Relaxed crystal structures

Cu2GeTeSe2 (Cc), relaxed in r2SCAN+rVV10:
{"group": "Cc", "cell": {"a": 6.901, "b": 12.041, "c": 6.974, "beta": 109.02}, "sites": [["Ge", "4a", 0.013, 0.0943, 0.013], ["Cu", "4a", -0.0353, 0.4169, -0.0227], ["Cu", "4a", 0.0022, 0.7411, -0.0198], ["Se", "4a", 0.3766, 0.0838, 0.115], ["Te", "4a", 0.3584, 0.4098, 0.1107], ["Se", "4a", 0.3673, 0.7533, 0.1178]]}
